Relaxed structures from a DFT study of W at the coincidence interface of Ir(111) with O-terminated α-quartz SiO2(0001)

They can include metastable forms and reference structures, such as a clean host or a free molecule. Learned potentials proposed many of the starting structures, and made any amorphous part.

A periodic cell (Ir77O48Si20W), relaxed in r2SCAN with the first 25 atoms held:
146
Lattice="9.5154 2.3545 0 -6.7967 7.0634 0 0.8996 0.0481 23.8872" pbc="T T T"
Ir -0.681 1.996 0.01
Ir 1.991 2.03 0.013
Ir 4.711 2.02 0.024
Ir 7.373 2.006 0.012
Ir -2.09 4.313 0.049
Ir -0.788 6.667 0.036
Ir 4.712 6.738 0.035
Ir 0.621 4.396 0.058
Si 3.661 5.939 20.969
Si 1.976 1.242 21.064
Si 6.921 3.018 21.11
Si -1.114 5.531 21.125
O 3.867 4.544 21.793
O -5.101 6.904 21.824
O 6.925 4.425 21.892
O 2.847 6.952 21.947
O -1.066 4.178 21.991
O 1.692 2.418 22.22
O -1.355 6.789 22.16
O 6.952 1.861 22.285
Ir 4.201 4.455 23.779
Ir -5.232 6.776 23.821
Ir 6.935 4.45 23.862
Ir -2.529 6.747 23.866
Ir 2.864 6.812 23.873
Ir 3.338 1.255 2.138
Ir 4.69 3.61 2.121
Ir 7.425 3.609 2.121
Ir -4.816 5.97 2.14
Ir 0.634 5.968 2.131
Ir 1.992 8.319 2.118
Ir 0.629 1.232 2.193
Ir -0.734 3.595 2.206
Ir 2.001 3.604 2.191
Ir -2.107 5.932 2.211
Ir 6.042 5.939 2.173
Ir 3.33 5.959 2.151
Ir -0.735 8.306 2.23
Ir -2.104 2.804 4.37
Ir 0.635 2.807 4.395
Ir 3.345 2.801 4.383
Ir 6.058 2.805 4.399
Ir 8.78 2.805 4.374
Ir -3.458 5.171 4.391
Ir -0.74 5.159 4.38
Ir 1.986 5.163 4.391
Ir 4.697 5.153 4.391
Ir -4.821 7.509 4.376
Ir -2.093 7.523 4.414
Ir 0.628 7.52 4.385
Ir 3.344 7.504 4.409
Ir -0.722 2.032 6.593
Ir 1.991 2.024 6.627
Ir 4.704 2.027 6.626
Ir 7.417 2.036 6.631
Ir -2.096 4.367 6.627
Ir 0.624 4.38 6.617
Ir 3.331 4.389 6.592
Ir 6.056 4.378 6.611
Ir -6.179 6.733 6.609
Ir -3.443 6.731 6.631
Ir -0.725 6.723 6.581
Ir 1.977 6.73 6.627
Ir 4.702 6.728 6.622
Ir 0.613 1.253 8.785
Ir -0.754 3.591 8.807
Ir 0.629 5.944 8.84
Ir -4.822 5.957 8.779
Ir 6.084 5.952 8.819
Ir 3.33 1.234 8.883
Ir 1.978 3.586 8.884
Ir 4.71 3.564 8.869
Ir 7.411 3.59 8.883
Ir 3.344 5.901 8.884
Ir -2.094 5.956 8.852
Ir -0.739 8.3 8.893
Ir 1.981 8.265 8.856
W 6.106 2.799 10.945
Ir 1.945 0.496 10.977
Ir 8.765 2.736 10.984
Ir 3.35 2.808 11.033
Ir 0.543 2.851 10.981
Ir 2.008 5.139 11.025
Ir 4.797 5.134 10.989
Ir -3.481 5.21 10.974
Ir -0.768 5.199 10.96
Ir 3.378 7.517 10.971
Ir -2.098 7.543 11.069
Ir 0.615 7.511 11.067
Ir -2.079 2.761 11.342
O 0.386 0.269 12.693
O 4.874 7.584 12.711
O -0.574 2.719 12.836
O 5.944 5.193 12.839
O 3.335 2.801 12.992
O 1.97 5.143 12.967
O 0.696 7.477 13.048
O -2.17 7.554 13.048
Si -0.156 1.394 13.751
Si 1.012 6.107 13.848
Si 5.484 6.498 13.776
Si 4.306 1.853 13.869
O 5.658 2.695 14.223
O -0.332 5.294 14.258
O 8.17 3.139 14.633
O -2.867 4.861 14.616
O 1.065 1.831 14.679
O 4.363 5.906 14.738
O 1.813 6.453 15.212
O 3.602 1.463 15.271
Si 6.766 2.871 15.394
Si -1.459 5.1 15.391
Si 2.091 1.277 15.789
Si 3.194 5.907 15.84
O -4.995 6.789 16.129
O -1.229 3.761 16.274
O -0.037 8.614 16.316
O 6.526 4.151 16.368
O 3.003 4.408 16.399
O -1.428 6.359 16.411
O 3.592 6.883 17.05
O 1.865 2.139 17.126
Si 7.409 5.183 17.269
Si -0.653 7.483 17.297
Si 4.01 8.373 17.463
Si 2.428 3.557 17.65
O 0.601 6.868 18.122
O 2.759 9.158 18.09
O -1.074 2.079 18.239
O 6.397 6.039 18.186
O -1.74 8.11 18.323
O 1.21 4.345 18.359
O -4.34 5.954 18.576
O 3.635 3.264 18.67
Si 9.194 3.304 19.087
Si 1.219 5.768 19.134
Si -3.522 4.771 19.316
Si 4.445 2.083 19.407
O 2.753 5.962 19.614
O 0.981 1.542 19.829
O -2.207 5.451 19.951
O 8.227 2.732 20.232
O 5.646 2.804 20.181
O 3.482 1.342 20.48
O 0.327 5.761 20.465
O 5.124 6.464 20.5

A slab (Ir77O48Si20W), relaxed in r2SCAN with the first 25 atoms held:
146
Lattice="9.5154 2.3545 0 -6.7967 7.0634 0 0 0 35.48" pbc="T T F"
Si 3.661 5.939 15.06
Si 1.976 1.242 15.155
Si 6.921 3.018 15.202
Si -1.114 5.531 15.216
O 3.867 4.544 15.885
O -5.101 6.904 15.916
O 6.925 4.425 15.984
O 2.847 6.952 16.038
O -1.066 4.178 16.082
O 1.692 2.418 16.311
O -1.355 6.789 16.251
O 6.952 1.861 16.377
Ir 4.201 4.455 17.87
Ir -5.232 6.776 17.913
Ir 0.219 2.044 17.989
Ir 2.89 2.078 17.992
Ir 5.61 2.068 18.002
Ir 8.272 2.054 17.991
Ir -3.903 4.432 18.013
Ir -1.19 4.361 18.028
Ir 1.52 4.444 18.036
Ir 6.935 4.45 17.953
Ir -2.529 6.747 17.958
Ir 0.112 6.715 18.015
Ir 2.864 6.812 17.964
O -1.04 1.633 6.499
O 3.732 2.917 6.498
O -4.226 4.872 6.526
O 0.674 6.346 6.51
O -1.4 2.831 7.514
O -4.848 6.019 7.459
O 0.121 7.464 7.528
O 3.147 3.936 7.601
Si -0.587 1.527 8.05
Si 4.143 2.728 8.052
Si -3.877 4.887 8.107
Si 0.961 6.189 8.094
O 0.942 1.611 8.488
O 5.609 3.061 8.579
O -2.444 5.33 8.647
O 2.395 6.429 8.74
O 3.527 1.546 8.958
O 0.176 5.123 9.01
O 8.186 2.908 9.09
O 4.988 6.163 9.123
Si 2.06 1.343 9.614
Si 6.707 2.782 9.725
Si -1.275 5.023 9.712
Si 3.526 6.048 9.819
O -4.83 6.919 10.246
O -1.456 3.535 10.309
O -0.256 8.362 10.318
O 3.3 4.57 10.436
O 1.867 2.397 10.825
O 6.534 3.853 10.932
O -1.366 6.076 10.935
O 3.447 7.111 11.03
Si -2.21 2.789 11.53
Si -5.529 6.188 11.52
Si -0.684 7.408 11.543
Si 2.51 3.682 11.553
O -6.774 7.067 12.049
O 1.282 4.503 12.215
O -3.248 3.762 12.279
O 0.669 7.043 12.355
O -1.777 8.107 12.488
O -1.098 2.331 12.597
O 3.567 3.222 12.68
O -4.462 6.013 12.726
Si -0.342 1.058 13.213
Si 1.255 5.795 13.2
Si -3.583 4.848 13.436
Si 4.417 2.134 13.511
O 2.785 5.936 13.696
O 1.009 1.57 13.917
O -2.246 5.497 14.062
O 8.232 2.719 14.317
O 5.637 2.868 14.254
O 0.323 5.648 14.5
O 3.488 1.398 14.611
O 5.119 6.504 14.637
Ir -1.188 1.298 20.095
Ir 4.238 1.305 20.115
Ir 5.588 3.658 20.105
Ir -3.913 6.014 20.117
Ir 1.524 6.016 20.109
Ir 4.231 6.009 20.133
Ir 2.892 8.372 20.093
Ir 1.533 1.28 20.178
Ir -2.568 3.63 20.154
Ir 0.165 3.637 20.185
Ir 2.901 3.657 20.167
Ir -1.208 5.982 20.189
Ir 0.158 8.353 20.215
Ir 0.171 0.504 22.339
Ir 4.233 2.855 22.341
Ir -1.205 2.848 22.355
Ir 6.959 2.846 22.383
Ir 1.529 2.851 22.389
Ir -2.558 5.217 22.376
Ir 0.163 5.193 22.351
Ir 2.89 5.214 22.369
Ir 5.597 5.199 22.376
Ir -3.917 7.551 22.364
Ir -1.189 7.565 22.393
Ir 1.524 7.56 22.359
Ir 4.238 7.556 22.384
Ir 0.164 2.071 24.604
Ir 2.881 2.066 24.61
Ir 5.613 2.063 24.612
Ir 8.309 2.067 24.604
Ir -3.917 4.421 24.608
Ir -1.197 4.42 24.608
Ir 1.526 4.422 24.603
Ir 4.24 4.42 24.608
Ir 6.96 4.421 24.597
Ir -5.276 6.777 24.601
Ir -2.558 6.777 24.602
Ir 0.164 6.789 24.602
Ir 2.881 6.778 24.596
Ir -1.204 1.262 26.803
Ir 1.495 1.282 26.811
Ir 4.268 1.289 26.801
Ir -2.566 3.616 26.8
Ir 2.897 3.617 26.814
Ir 5.617 3.618 26.806
Ir 0.175 3.663 26.804
Ir -3.891 5.998 26.809
Ir -1.182 6.02 26.806
Ir 1.506 6.018 26.795
Ir 4.22 6.012 26.817
Ir 2.853 8.347 26.801
W 0.164 8.348 26.891
Ir 0.16 0.502 28.989
Ir 4.247 2.85 28.989
Ir 6.96 2.835 29.003
Ir -1.192 2.869 28.962
Ir 1.523 2.859 28.972
Ir -2.561 5.198 28.969
Ir 0.168 5.21 28.987
Ir 2.891 5.197 28.966
Ir 5.597 5.226 28.97
Ir -3.929 7.558 28.964
Ir -1.175 7.574 29.002
Ir 1.507 7.576 29.001
Ir 4.258 7.566 28.973

A slab (Ir77O48Si20W), relaxed in r2SCAN with the first 25 atoms held:
146
Lattice="9.5154 2.3545 0 -6.7967 7.0634 0 0 0 35.48" pbc="T T F"
Si 3.661 5.939 15.06
Si 1.976 1.242 15.155
Si 6.921 3.018 15.202
Si -1.114 5.531 15.216
O 3.867 4.544 15.885
O -5.101 6.904 15.916
O 6.925 4.425 15.984
O 2.847 6.952 16.038
O -1.066 4.178 16.082
O 1.692 2.418 16.311
O -1.355 6.789 16.251
O 6.952 1.861 16.377
Ir 4.201 4.455 17.87
Ir -5.232 6.776 17.913
Ir 0.219 2.044 17.989
Ir 2.89 2.078 17.992
Ir 5.61 2.068 18.002
Ir 8.272 2.054 17.991
Ir -3.903 4.432 18.013
Ir -1.19 4.361 18.028
Ir 1.52 4.444 18.036
Ir 6.935 4.45 17.953
Ir -2.529 6.747 17.958
Ir 0.112 6.715 18.015
Ir 2.864 6.812 17.964
O -1.039 1.633 6.498
O 3.731 2.917 6.499
O -4.227 4.873 6.525
O 0.672 6.348 6.51
O -1.399 2.831 7.513
O -4.85 6.02 7.459
O 0.119 7.465 7.529
O 3.146 3.935 7.602
Si -0.587 1.527 8.05
Si 4.143 2.728 8.053
Si -3.878 4.887 8.107
Si 0.959 6.19 8.094
O 0.942 1.611 8.489
O 5.608 3.061 8.579
O -2.445 5.329 8.647
O 2.394 6.429 8.74
O 3.527 1.546 8.959
O 0.174 5.122 9.009
O 8.186 2.908 9.09
O 4.987 6.163 9.123
Si 2.06 1.343 9.615
Si 6.707 2.782 9.725
Si -1.276 5.022 9.712
Si 3.525 6.048 9.819
O -4.83 6.918 10.246
O -1.457 3.534 10.308
O -0.255 8.361 10.317
O 3.299 4.569 10.436
O 1.866 2.396 10.825
O 6.533 3.852 10.932
O -1.366 6.075 10.935
O 3.447 7.11 11.03
Si -2.21 2.788 11.53
Si -5.529 6.188 11.52
Si -0.684 7.408 11.543
Si 2.51 3.682 11.553
O -6.774 7.066 12.049
O 1.282 4.503 12.215
O -3.248 3.761 12.279
O 0.669 7.042 12.355
O -1.777 8.107 12.487
O -1.097 2.331 12.597
O 3.567 3.222 12.68
O -4.462 6.012 12.726
Si -0.342 1.058 13.213
Si 1.255 5.795 13.2
Si -3.583 4.848 13.436
Si 4.417 2.134 13.511
O 2.785 5.936 13.696
O 1.009 1.569 13.916
O -2.246 5.496 14.062
O 8.232 2.719 14.317
O 5.637 2.868 14.254
O 0.323 5.648 14.5
O 3.488 1.397 14.611
O 5.119 6.504 14.637
Ir -1.187 1.299 20.098
Ir 4.237 1.305 20.116
Ir 5.588 3.659 20.105
Ir -3.913 6.015 20.116
Ir 1.523 6.02 20.114
Ir 4.228 6.005 20.137
Ir 2.897 8.369 20.097
Ir 1.532 1.281 20.174
Ir -2.566 3.629 20.155
Ir 0.165 3.638 20.183
Ir 2.901 3.654 20.162
Ir -1.208 5.98 20.188
Ir 0.157 8.356 20.214
Ir 0.164 0.501 22.357
Ir -1.202 2.849 22.359
Ir 1.527 2.848 22.384
Ir 4.241 2.85 22.354
Ir 6.958 2.852 22.385
Ir -2.558 5.213 22.376
Ir 0.158 5.202 22.369
Ir 2.891 5.21 22.361
Ir 5.599 5.199 22.377
Ir -3.918 7.554 22.359
Ir -1.193 7.563 22.393
Ir 1.525 7.557 22.353
Ir 4.241 7.556 22.378
Ir 0.164 2.069 24.606
Ir 2.882 2.072 24.609
Ir 5.605 2.069 24.612
Ir -3.931 4.429 24.579
Ir -1.2 4.416 24.61
Ir 1.538 4.429 24.573
Ir 4.25 4.421 24.604
Ir 6.963 4.421 24.606
Ir -5.28 6.781 24.597
Ir -2.56 6.771 24.606
Ir 0.163 6.769 24.603
Ir 2.882 6.776 24.591
Ir 1.523 9.118 24.574
Ir -1.195 1.3 26.846
Ir 1.525 1.285 26.819
Ir 4.243 1.283 26.807
Ir -2.545 3.635 26.848
Ir 0.151 3.632 26.844
Ir 2.879 3.646 26.81
Ir 5.6 3.639 26.815
Ir -3.922 5.986 26.809
Ir -1.192 5.995 26.814
Ir 1.526 5.997 26.788
Ir 4.239 5.993 26.814
Ir 0.173 8.348 26.818
Ir 2.882 8.351 26.794
Ir 0.168 0.503 28.989
Ir 1.518 2.835 28.998
W -1.194 2.852 28.955
Ir 4.269 2.851 28.985
Ir 6.94 2.875 28.997
Ir -2.529 5.226 28.993
Ir 0.165 5.208 28.987
Ir 2.848 5.211 28.98
Ir 5.608 5.206 28.993
Ir -1.209 7.54 28.989
Ir 4.254 7.534 28.984
Ir -3.923 7.587 28.988
Ir 1.545 7.591 28.979
